Relaxed crystal structures

Ba4Ta2O9 (P-62m), relaxed in HSE06:
{"group": "P-62m", "cell": {"a": 10.306, "c": 8.475}, "sites": [["Ba", "3f", 0.352, 0, 0], ["Ba", "3g", 0.3199, 0, 0.5], ["Ba", "6i", 0.667, 0, 0.2377], ["Ta", "2e", 0, 0, 0.32], ["Ta", "4h", "1/3", "2/3", 0.1791], ["O", "3g", 0.8477, 0, 0.5], ["O", "6i", 0.1623, 0, 0.2202], ["O", "6j", 0.1892, 0.6812, 0], ["O", "12l", 0.4851, 0.6484, 0.2782]]}

Ba4Ta2O9 (P-6), relaxed in HSE06:
{"group": "P-6", "cell": {"a": 10.361, "c": 8.41}, "sites": [["Ba", "3j", 0.0008, 0.3517, 0], ["Ba", "3k", 0.0034, 0.3232, 0.5], ["Ba", "6l", 0.3294, 0.3259, 0.2362], ["Ta", "2g", 0, 0, 0.3199], ["Ta", "2h", "1/3", "2/3", 0.1805], ["Ta", "2i", "2/3", "1/3", 0.1806], ["O", "3j", 0.2018, 0.697, 0], ["O", "3j", 0.5228, 0.3443, 0], ["O", "3k", 0.1551, 0.1445, 0.5], ["O", "6l", 0.0266, 0.1737, 0.2191], ["O", "6l", 0.1515, 0.5353, 0.2801], ["O", "6l", 0.4904, 0.1904, 0.2792]]}
